Relaxed structures: InOBr on MoS2

In the stack, the two sheets are strained by up to about 3% to share a cell.

The stack (Br18In18Mo16O18S32), relaxed in r2SCAN+rVV10:
102
Lattice="10.9476 0 0 0 12.4412 0 0 0 26.4142" pbc="T T F"
S 3.651 0 6.991
S 9.126 0 6.983
S 0.916 1.553 6.988
S 6.385 1.553 6.985
S 3.649 3.111 6.99
S 9.125 3.111 6.984
S 0.915 4.667 6.987
S 6.388 4.668 6.984
S 3.649 6.221 6.99
S 9.125 6.221 6.985
S 0.915 7.774 6.987
S 6.387 7.774 6.985
S 3.649 9.331 6.99
S 9.125 9.331 6.984
S 0.916 10.888 6.988
S 6.384 10.888 6.985
Mo 8.206 1.556 8.549
Mo 8.205 10.886 8.548
Mo 5.472 0 8.558
Mo 10.946 0 8.556
Mo 2.734 1.555 8.56
Mo 5.471 3.11 8.554
Mo 10.944 3.109 8.554
Mo 2.734 4.666 8.561
Mo 8.21 4.666 8.553
Mo 5.47 6.221 8.554
Mo 10.943 6.221 8.555
Mo 2.734 7.776 8.561
Mo 8.209 7.775 8.552
Mo 5.471 9.331 8.555
Mo 10.945 9.332 8.554
Mo 2.734 10.886 8.56
S 3.654 0 10.128
S 0.911 1.557 10.129
S 6.39 1.559 10.125
S 3.653 3.11 10.131
S 9.123 3.106 10.12
S 0.908 4.665 10.123
S 6.393 4.666 10.114
S 3.652 6.221 10.133
S 9.124 6.222 10.127
S 0.909 7.775 10.125
S 6.392 7.774 10.117
S 3.653 9.332 10.129
S 9.122 9.336 10.116
S 0.912 10.884 10.131
S 6.39 10.884 10.128
S 9.12 12.44 10.11
Br 2.134 0.17 13.524
Br 5.781 0.168 13.525
Br 9.437 0.172 13.538
Br 2.138 4.317 13.526
Br 5.778 4.314 13.533
Br 9.435 4.322 13.527
Br 2.137 8.464 13.525
Br 5.779 8.469 13.53
Br 9.435 8.458 13.531
In 0.312 0.17 15.49
In 3.959 0.17 15.487
In 7.608 0.17 15.49
In 0.311 4.318 15.488
In 3.959 4.317 15.489
In 7.609 4.317 15.49
In 0.31 8.463 15.489
In 3.958 8.464 15.489
In 7.607 8.463 15.49
O 0.311 2.244 16.127
O 3.96 2.242 16.128
O 7.61 2.244 16.127
O 0.311 6.39 16.128
O 3.959 6.391 16.127
O 7.608 6.39 16.127
O 0.311 10.537 16.126
O 3.96 10.538 16.128
O 7.609 10.537 16.126
O 2.135 0.17 16.793
O 5.784 0.17 16.793
O 9.433 0.17 16.796
O 2.134 4.317 16.794
O 5.784 4.317 16.796
O 9.433 4.317 16.794
O 2.135 8.464 16.794
O 5.784 8.464 16.795
O 9.433 8.464 16.795
In 2.135 2.242 17.433
In 5.784 2.243 17.434
In 9.434 2.242 17.433
In 2.134 6.391 17.433
In 5.782 6.391 17.433
In 9.432 6.391 17.433
In 2.134 10.538 17.433
In 5.783 10.538 17.433
In 9.433 10.538 17.433
Br 0.311 2.243 19.392
Br 3.96 2.243 19.392
Br 7.609 2.243 19.392
Br 0.309 6.391 19.392
Br 3.958 6.391 19.392
Br 7.608 6.391 19.392
Br 0.31 10.538 19.391
Br 3.959 10.538 19.392
Br 7.608 10.538 19.391
